Relaxed structures from a DFT study of an adlayer of CO on Al/Rh-terminated RhAl(110)

They can include metastable forms and reference structures, such as a clean host or a free molecule. Learned potentials proposed many of the starting structures, and made any amorphous part.

A slab (Al32C14O14Rh32), relaxed in rev-vdW-DF2 with the first 32 atoms held:
92
Lattice="10.3569 0 0 -3.4523 9.7646 0 0 0 22.5" pbc="T T F"
Rh 0.863 1.221 6
Al 3.452 1.221 6
Rh 6.042 1.221 6
Al 8.631 1.221 6
Al 0 3.662 6
Rh 2.589 3.662 6
Al 5.178 3.662 6
Rh 7.768 3.662 6
Rh -0.863 6.103 6
Al 1.726 6.103 6
Rh 4.315 6.103 6
Al 6.905 6.103 6
Al -1.726 8.544 6
Rh 0.863 8.544 6
Al 3.452 8.544 6
Rh 6.042 8.544 6
Al 0 0 8.114
Rh 2.589 0 8.114
Al 5.178 0 8.114
Rh 7.768 0 8.114
Rh -0.863 2.441 8.114
Al 1.726 2.441 8.114
Rh 4.315 2.441 8.114
Al 6.905 2.441 8.114
Al -1.726 4.882 8.114
Rh 0.863 4.882 8.114
Al 3.452 4.882 8.114
Rh 6.042 4.882 8.114
Rh -2.589 7.324 8.114
Al 0 7.324 8.114
Rh 2.589 7.324 8.114
Al 5.179 7.324 8.114
Rh 0.848 1.198 10.234
Al 3.452 1.213 10.187
Rh 6.026 1.198 10.234
Al 8.631 1.213 10.187
Al -0.01 3.67 10.188
Rh 2.591 3.681 10.2
Al 5.169 3.67 10.188
Rh 7.769 3.681 10.2
Al 1.727 6.11 10.215
Al 6.905 6.109 10.215
Al -1.711 8.539 10.208
Rh 0.872 8.539 10.239
Al 3.467 8.539 10.207
Rh 6.051 8.539 10.239
Rh -0.857 6.106 10.28
Rh 4.322 6.106 10.28
Al 1.699 2.414 12.215
Al 6.877 2.414 12.215
Rh 4.236 2.464 12.324
Rh 9.414 2.464 12.324
Rh 0.876 4.79 12.354
Rh 6.054 4.79 12.354
Rh -2.595 7.387 12.359
Rh 2.583 7.387 12.36
Rh -0.781 9.75 12.354
Rh 4.397 9.75 12.353
Al 0.058 0.055 12.485
Al 5.237 0.056 12.486
Al -1.728 4.932 12.47
Al 3.45 4.932 12.47
Al 0.018 7.286 12.471
Al 5.197 7.286 12.471
C 3.698 2.495 14.146
C 8.876 2.496 14.146
C 0.843 4.295 14.181
C 6.022 4.295 14.181
C -2.582 7.628 14.231
C 2.596 7.628 14.231
C -0.528 9.595 14.224
C 4.65 9.595 14.224
C 0.38 0.614 14.465
C 5.558 0.613 14.466
C 3.351 5.073 14.527
C 8.53 5.073 14.528
C 0.091 6.976 14.511
C 5.269 6.976 14.51
O 3.362 2.455 15.252
O 8.54 2.455 15.252
O 0.775 3.95 15.285
O 5.954 3.949 15.285
O -2.534 7.82 15.373
O 2.644 7.821 15.373
O -0.378 9.552 15.37
O 4.801 9.552 15.37
O 0.592 0.982 15.527
O 5.77 0.982 15.529
O 0.193 6.796 15.637
O 5.371 6.796 15.636
O 3.241 5.153 15.662
O 8.419 5.153 15.663

A slab (Al32C14O14Rh32), relaxed in rev-vdW-DF2 with the first 32 atoms held:
92
Lattice="10.3569 0 0 -3.4523 9.7646 0 0 0 22.5" pbc="T T F"
Rh 0.863 1.221 6
Al 3.452 1.221 6
Rh 6.042 1.221 6
Al 8.631 1.221 6
Al 0 3.662 6
Rh 2.589 3.662 6
Al 5.178 3.662 6
Rh 7.768 3.662 6
Rh -0.863 6.103 6
Al 1.726 6.103 6
Rh 4.315 6.103 6
Al 6.905 6.103 6
Al -1.726 8.544 6
Rh 0.863 8.544 6
Al 3.452 8.544 6
Rh 6.042 8.544 6
Al 0 0 8.114
Rh 2.589 0 8.114
Al 5.178 0 8.114
Rh 7.768 0 8.114
Rh -0.863 2.441 8.114
Al 1.726 2.441 8.114
Rh 4.315 2.441 8.114
Al 6.905 2.441 8.114
Al -1.726 4.882 8.114
Rh 0.863 4.882 8.114
Al 3.452 4.882 8.114
Rh 6.042 4.882 8.114
Rh -2.589 7.324 8.114
Al 0 7.324 8.114
Rh 2.589 7.324 8.114
Al 5.179 7.324 8.114
Rh 0.848 1.2 10.204
Al 3.458 1.212 10.196
Al 8.623 1.223 10.201
Al -0.01 3.665 10.196
Rh 2.589 3.661 10.172
Al 5.187 3.659 10.197
Al 1.721 6.11 10.197
Rh 4.33 6.124 10.203
Al 6.912 6.102 10.202
Al -1.721 8.537 10.201
Al 3.449 8.551 10.202
Rh 6.025 1.232 10.271
Rh 7.767 3.663 10.275
Rh -0.847 6.091 10.271
Rh 0.864 8.543 10.275
Rh 6.042 8.544 10.253
Al 1.716 2.426 12.215
Al 3.461 4.894 12.213
Rh 2.567 0.031 12.346
Rh 7.75 0.017 12.33
Rh -0.827 2.43 12.346
Rh 6 4.897 12.348
Rh -2.568 7.312 12.33
Rh 2.617 7.29 12.348
Rh 4.253 2.483 12.359
Rh 0.923 4.838 12.359
Al 5.164 0.005 12.466
Al 6.891 2.455 12.465
Al -1.716 4.871 12.466
Al 0.018 7.315 12.465
Al 5.195 7.347 12.46
Al 6.892 9.747 12.461
C 7.703 0.067 14.215
C 2.483 0.21 14.228
C -0.629 2.41 14.228
C 3.941 2.693 14.219
C 1.225 4.613 14.219
C 5.767 4.929 14.225
C 2.725 7.08 14.225
C -2.504 7.284 14.215
C 5.107 0.01 14.513
C 6.834 2.518 14.511
C -1.692 4.818 14.513
C 0.096 7.283 14.511
C 5.259 7.437 14.509
C 6.849 9.684 14.514
O 7.686 0.092 15.373
O 2.471 0.357 15.375
O -0.486 2.447 15.374
O 3.751 2.82 15.351
O 1.409 4.476 15.351
O 5.601 4.899 15.369
O 2.752 6.912 15.369
O -2.475 7.275 15.373
O 5.285 7.474 15.65
O 5.067 0.019 15.656
O 6.785 2.559 15.653
O -1.669 4.783 15.655
O 0.151 7.25 15.653
O 6.832 9.659 15.654

A slab (Al32C14O14Rh32), relaxed in rev-vdW-DF2 with the first 32 atoms held:
92
Lattice="10.3569 0 0 -3.4523 9.7646 0 0 0 22.5" pbc="T T F"
Rh 0.863 1.221 6
Al 3.452 1.221 6
Rh 6.042 1.221 6
Al 8.631 1.221 6
Al 0 3.662 6
Rh 2.589 3.662 6
Al 5.178 3.662 6
Rh 7.768 3.662 6
Rh -0.863 6.103 6
Al 1.726 6.103 6
Rh 4.315 6.103 6
Al 6.905 6.103 6
Al -1.726 8.544 6
Rh 0.863 8.544 6
Al 3.452 8.544 6
Rh 6.042 8.544 6
Al 0 0 8.114
Rh 2.589 0 8.114
Al 5.178 0 8.114
Rh 7.768 0 8.114
Rh -0.863 2.441 8.114
Al 1.726 2.441 8.114
Rh 4.315 2.441 8.114
Al 6.905 2.441 8.114
Al -1.726 4.882 8.114
Rh 0.863 4.882 8.114
Al 3.452 4.882 8.114
Rh 6.042 4.882 8.114
Rh -2.589 7.324 8.114
Al 0 7.324 8.114
Rh 2.589 7.324 8.114
Al 5.179 7.324 8.114
Rh 0.863 1.233 10.201
Al 3.443 1.232 10.205
Rh 6.035 1.229 10.242
Al 8.615 1.221 10.191
Al 0 3.662 10.211
Al 5.178 3.662 10.211
Rh -0.863 6.09 10.201
Al 1.742 6.103 10.191
Rh 4.321 6.094 10.242
Al 6.914 6.092 10.205
Al -1.726 8.544 10.179
Al 3.452 8.544 10.197
Rh 6.031 8.512 10.235
Rh 0.874 8.576 10.235
Rh 2.585 3.668 10.275
Rh 7.772 3.655 10.276
Al 0.029 7.361 12.22
Al 6.876 9.728 12.22
Rh 2.495 0.023 12.348
Rh 7.71 0.006 12.339
Rh 9.512 2.354 12.347
Rh 0.845 4.969 12.346
Rh -2.495 7.301 12.348
Rh 2.647 7.317 12.339
Rh 4.313 2.392 12.355
Rh 6.044 4.931 12.355
Al 1.721 2.502 12.474
Al 6.893 2.458 12.465
Al 8.636 4.822 12.473
Al 3.464 4.865 12.466
Al 5.229 7.354 12.48
Al 1.676 9.735 12.48
C 7.45 0.044 14.214
C 2.039 0.142 14.187
C 9.571 1.875 14.176
C 4.242 2.2 14.23
C 6.114 5.123 14.23
C 0.786 5.449 14.176
C -2.039 7.182 14.187
C 2.906 7.279 14.214
C 6.858 2.569 14.519
C 1.595 2.814 14.517
C 8.761 4.509 14.516
C 3.499 4.755 14.52
C 5.672 7.8 14.462
C 1.233 9.288 14.461
O 1.744 0.136 15.304
O 9.56 1.538 15.284
O 0.796 5.786 15.284
O -1.744 7.187 15.305
O 7.301 0.031 15.36
O 4.164 2.039 15.376
O 6.193 5.284 15.376
O 3.055 7.292 15.36
O 5.961 8.102 15.528
O 0.944 8.986 15.527
O 1.453 3 15.638
O -1.454 4.323 15.637
O 6.804 2.629 15.659
O 3.553 4.694 15.66

A slab (Al32C16O16Rh32), relaxed in rev-vdW-DF2 with the first 32 atoms held:
96
Lattice="10.3569 0 0 -3.4523 9.7646 0 0 0 22.5" pbc="T T F"
Rh 0.863 1.221 6
Al 3.452 1.221 6
Rh 6.042 1.221 6
Al 8.631 1.221 6
Al 0 3.662 6
Rh 2.589 3.662 6
Al 5.178 3.662 6
Rh 7.768 3.662 6
Rh -0.863 6.103 6
Al 1.726 6.103 6
Rh 4.315 6.103 6
Al 6.905 6.103 6
Al -1.726 8.544 6
Rh 0.863 8.544 6
Al 3.452 8.544 6
Rh 6.042 8.544 6
Al 0 0 8.114
Rh 2.589 0 8.114
Al 5.178 0 8.114
Rh 7.768 0 8.114
Rh -0.863 2.441 8.114
Al 1.726 2.441 8.114
Rh 4.315 2.441 8.114
Al 6.905 2.441 8.114
Al -1.726 4.882 8.114
Rh 0.863 4.882 8.114
Al 3.452 4.882 8.114
Rh 6.042 4.882 8.114
Rh -2.589 7.324 8.114
Al 0 7.324 8.114
Rh 2.589 7.324 8.114
Al 5.179 7.324 8.114
Rh 0.865 1.222 10.243
Al 3.454 1.222 10.188
Rh 6.044 1.221 10.243
Al 8.633 1.222 10.188
Al 0.002 3.663 10.188
Rh 2.591 3.663 10.243
Al 5.181 3.663 10.188
Rh 7.77 3.663 10.243
Rh -0.861 6.104 10.243
Al 1.728 6.104 10.188
Rh 4.317 6.104 10.243
Al 6.907 6.104 10.188
Al -1.724 8.545 10.188
Rh 0.865 8.545 10.243
Al 3.455 8.545 10.188
Rh 6.044 8.545 10.243
Rh 2.594 0.003 12.314
Rh 7.773 0.003 12.314
Rh -0.858 2.444 12.314
Rh 4.32 2.444 12.314
Rh 0.868 4.886 12.314
Rh 6.046 4.886 12.314
Rh -2.584 7.327 12.314
Rh 2.594 7.327 12.314
Al 0.004 0.003 12.442
Al 5.183 0.003 12.442
Al 1.73 2.444 12.442
Al 6.909 2.444 12.442
Al -1.722 4.885 12.441
Al 3.457 4.885 12.442
Al 0.004 7.326 12.442
Al 5.183 7.326 12.442
C 2.602 0.009 14.2
C 7.78 0.009 14.2
C -0.849 2.449 14.2
C 4.329 2.449 14.2
C 0.874 4.891 14.2
C 6.053 4.891 14.2
C -2.575 7.331 14.2
C 2.604 7.331 14.2
C 0.013 0.008 14.492
C 5.192 0.008 14.492
C 1.741 2.452 14.492
C 6.919 2.452 14.492
C -1.714 4.89 14.491
C 3.464 4.89 14.492
C 0.015 7.335 14.492
C 5.194 7.335 14.492
O 2.606 0.014 15.357
O 7.784 0.014 15.357
O -0.844 2.452 15.357
O 4.335 2.452 15.357
O 0.878 4.895 15.357
O 6.057 4.896 15.357
O -2.569 7.335 15.357
O 2.61 7.334 15.357
O 0.018 0.01 15.633
O 5.196 0.01 15.633
O 1.747 2.456 15.633
O 6.925 2.456 15.633
O -1.71 4.892 15.632
O 3.468 4.892 15.633
O 0.022 7.339 15.633
O 5.2 7.339 15.633

A slab (Al32C16O16Rh32), relaxed in rev-vdW-DF2 with the first 32 atoms held:
96
Lattice="10.3569 0 0 -3.4523 9.7646 0 0 0 22.5" pbc="T T F"
Rh 0.863 1.221 6
Al 3.452 1.221 6
Rh 6.042 1.221 6
Al 8.631 1.221 6
Al 0 3.662 6
Rh 2.589 3.662 6
Al 5.178 3.662 6
Rh 7.768 3.662 6
Rh -0.863 6.103 6
Al 1.726 6.103 6
Rh 4.315 6.103 6
Al 6.905 6.103 6
Al -1.726 8.544 6
Rh 0.863 8.544 6
Al 3.452 8.544 6
Rh 6.042 8.544 6
Al 0 0 8.114
Rh 2.589 0 8.114
Al 5.178 0 8.114
Rh 7.768 0 8.114
Rh -0.863 2.441 8.114
Al 1.726 2.441 8.114
Rh 4.315 2.441 8.114
Al 6.905 2.441 8.114
Al -1.726 4.882 8.114
Rh 0.863 4.882 8.114
Al 3.452 4.882 8.114
Rh 6.042 4.882 8.114
Rh -2.589 7.324 8.114
Al 0 7.324 8.114
Rh 2.589 7.324 8.114
Al 5.179 7.324 8.114
Rh 0.865 1.221 10.242
Al 3.454 1.222 10.188
Rh 6.044 1.221 10.243
Al 8.633 1.222 10.188
Al 0.002 3.663 10.188
Rh 2.591 3.662 10.243
Al 5.181 3.663 10.188
Rh 7.77 3.662 10.243
Rh -0.861 6.104 10.242
Al 1.728 6.104 10.188
Rh 4.317 6.104 10.243
Al 6.907 6.104 10.188
Al -1.724 8.545 10.188
Rh 0.865 8.545 10.243
Al 3.454 8.545 10.188
Rh 6.044 8.544 10.243
Rh 2.594 0.003 12.314
Rh 7.772 0.003 12.314
Rh -0.858 2.444 12.314
Rh 4.321 2.443 12.314
Rh 0.868 4.885 12.314
Rh 6.046 4.885 12.314
Rh -2.584 7.326 12.314
Rh 2.595 7.326 12.314
Al 0.005 0.002 12.441
Al 5.183 0.002 12.442
Al 1.731 2.443 12.441
Al 6.909 2.443 12.442
Al -1.722 4.885 12.441
Al 3.457 4.884 12.442
Al 0.005 7.326 12.441
Al 5.183 7.326 12.442
C 2.6 0.008 14.2
C 7.779 0.009 14.2
C -0.849 2.447 14.2
C 4.329 2.445 14.2
C 0.874 4.891 14.2
C 6.052 4.891 14.2
C -2.575 7.329 14.2
C 2.603 7.327 14.2
C 0.012 0.006 14.491
C 5.191 0.004 14.492
C 1.74 2.451 14.491
C 6.918 2.451 14.492
C -1.715 4.888 14.491
C 3.464 4.886 14.492
C 0.014 7.333 14.492
C 5.192 7.333 14.492
O 2.604 0.012 15.357
O 7.783 0.013 15.357
O -0.845 2.449 15.357
O 4.334 2.446 15.357
O 0.878 4.894 15.357
O 6.056 4.895 15.357
O -2.571 7.332 15.357
O 2.608 7.328 15.357
O 0.016 0.007 15.632
O 5.194 0.003 15.633
O 1.745 2.455 15.632
O 6.924 2.455 15.633
O -1.711 4.889 15.632
O 3.468 4.885 15.633
O 0.019 7.337 15.633
O 5.198 7.337 15.633

A slab (Al32C16O16Rh32), relaxed in rev-vdW-DF2 with the first 32 atoms held:
96
Lattice="10.3569 0 0 -3.4523 9.7646 0 0 0 22.5" pbc="T T F"
Rh 0.863 1.221 6
Al 3.452 1.221 6
Rh 6.042 1.221 6
Al 8.631 1.221 6
Al 0 3.662 6
Rh 2.589 3.662 6
Al 5.178 3.662 6
Rh 7.768 3.662 6
Rh -0.863 6.103 6
Al 1.726 6.103 6
Rh 4.315 6.103 6
Al 6.905 6.103 6
Al -1.726 8.544 6
Rh 0.863 8.544 6
Al 3.452 8.544 6
Rh 6.042 8.544 6
Al 0 0 8.114
Rh 2.589 0 8.114
Al 5.178 0 8.114
Rh 7.768 0 8.114
Rh -0.863 2.441 8.114
Al 1.726 2.441 8.114
Rh 4.315 2.441 8.114
Al 6.905 2.441 8.114
Al -1.726 4.882 8.114
Rh 0.863 4.882 8.114
Al 3.452 4.882 8.114
Rh 6.042 4.882 8.114
Rh -2.589 7.324 8.114
Al 0 7.324 8.114
Rh 2.589 7.324 8.114
Al 5.179 7.324 8.114
Al 3.454 1.226 10.209
Al 8.633 1.226 10.209
Al 0.001 3.657 10.21
Al 5.179 3.657 10.21
Rh -0.856 6.097 10.235
Al 1.73 6.106 10.18
Rh 4.322 6.097 10.235
Al 6.909 6.106 10.18
Al -1.728 8.542 10.18
Rh 0.859 8.55 10.235
Al 3.451 8.542 10.18
Rh 6.038 8.55 10.235
Rh 0.849 1.229 10.251
Rh 6.028 1.229 10.251
Rh 2.606 3.655 10.25
Rh 7.784 3.655 10.25
Al 1.73 2.441 12.323
Al 6.909 2.441 12.324
Rh 0.895 4.919 12.3
Rh 6.073 4.919 12.3
Rh -2.587 7.325 12.299
Rh 2.593 7.324 12.299
Rh -0.889 9.73 12.3
Rh 4.29 9.73 12.3
Al -1.685 4.928 12.446
Al 3.494 4.928 12.447
Al 1.691 9.72 12.446
Al 6.869 9.72 12.447
Rh -0.86 2.442 12.462
Rh 4.319 2.442 12.462
Al 0.003 7.324 12.45
Al 5.181 7.324 12.451
C 0.488 2.364 14.009
C 5.666 2.364 14.01
C 2.981 2.524 14.012
C 8.159 2.523 14.011
C 1.179 4.894 14.173
C 6.357 4.894 14.172
C -2.583 7.326 14.19
C 2.595 7.326 14.19
C -1.167 9.758 14.173
C 4.011 9.757 14.173
C -1.399 4.936 14.487
C 3.779 4.937 14.489
C 0.006 7.326 14.495
C 5.185 7.326 14.497
C 1.411 9.715 14.489
C 6.589 9.716 14.489
O 0.452 2.421 15.179
O 5.631 2.42 15.179
O 3.014 2.468 15.181
O 8.193 2.467 15.181
O 1.322 4.894 15.317
O 6.501 4.893 15.316
O -2.581 7.327 15.346
O 2.597 7.327 15.346
O -1.308 9.76 15.317
O 3.87 9.759 15.317
O 4.684 0.005 15.613
O 9.863 0.006 15.613
O -1.217 4.884 15.611
O 3.961 4.885 15.613
O 0.008 7.326 15.637
O 5.187 7.327 15.638

A slab (Al32C17O17Rh32), relaxed in rev-vdW-DF2 with the first 32 atoms held:
98
Lattice="10.3569 0 0 -3.4523 9.7646 0 0 0 22.5" pbc="T T F"
Rh 0.863 1.221 6
Al 3.452 1.221 6
Rh 6.042 1.221 6
Al 8.631 1.221 6
Al 0 3.662 6
Rh 2.589 3.662 6
Al 5.178 3.662 6
Rh 7.768 3.662 6
Rh -0.863 6.103 6
Al 1.726 6.103 6
Rh 4.315 6.103 6
Al 6.905 6.103 6
Al -1.726 8.544 6
Rh 0.863 8.544 6
Al 3.452 8.544 6
Rh 6.042 8.544 6
Al 0 0 8.114
Rh 2.589 0 8.114
Al 5.178 0 8.114
Rh 7.768 0 8.114
Rh -0.863 2.441 8.114
Al 1.726 2.441 8.114
Rh 4.315 2.441 8.114
Al 6.905 2.441 8.114
Al -1.726 4.882 8.114
Rh 0.863 4.882 8.114
Al 3.452 4.882 8.114
Rh 6.042 4.882 8.114
Rh -2.589 7.324 8.114
Al 0 7.324 8.114
Rh 2.589 7.324 8.114
Al 5.179 7.324 8.114
Rh 0.863 1.221 10.243
Al 3.452 1.22 10.188
Rh 6.042 1.22 10.243
Al 8.631 1.221 10.188
Al 0 3.662 10.188
Rh 2.589 3.662 10.243
Al 5.178 3.661 10.187
Rh 7.768 3.661 10.242
Rh -0.863 6.103 10.243
Al 1.726 6.103 10.188
Rh 4.315 6.103 10.242
Al 6.905 6.104 10.186
Al -1.726 8.544 10.188
Rh 0.863 8.544 10.243
Al 3.452 8.544 10.188
Rh 6.041 8.544 10.243
Rh 2.589 0 12.314
Rh 7.768 0 12.315
Rh -0.863 2.441 12.315
Rh 4.316 2.441 12.314
Rh 0.863 4.882 12.315
Rh 6.041 4.882 12.31
Rh -2.59 7.324 12.313
Rh 2.589 7.324 12.315
Al 0 0 12.444
Al 5.178 0 12.443
Al 1.726 2.441 12.443
Al 6.905 2.441 12.444
Al -1.726 4.882 12.439
Al 3.452 4.882 12.443
Al 0 7.323 12.443
Al 5.178 7.324 12.442
C 2.589 -0.001 14.2
C 7.767 0.001 14.201
C -0.862 2.441 14.201
C 4.317 2.442 14.2
C 0.864 4.882 14.201
C 6.042 4.883 14.194
C 2.587 7.324 14.201
C 7.766 7.322 14.199
C 5.178 0.001 14.495
C 1.728 2.441 14.494
C 6.906 2.443 14.497
C -1.726 4.882 14.487
C 3.454 4.884 14.494
C -0.002 7.322 14.494
C 5.177 7.323 14.492
C 6.904 9.763 14.496
O 7.767 0.001 15.357
O -0.861 2.441 15.358
O 4.317 2.443 15.357
O 0.864 4.882 15.358
O 6.042 4.884 15.351
O 2.587 7.324 15.358
O 7.765 7.321 15.356
O -0.864 9.763 15.357
O 5.177 0.001 15.636
O 1.728 2.441 15.635
O 6.907 2.444 15.637
O -1.724 4.881 15.629
O 3.455 4.885 15.636
O -0.004 7.321 15.636
O 5.175 7.323 15.634
O 6.903 9.762 15.637
O 6.87 6.249 18.324
C 6.72 5.135 18.472
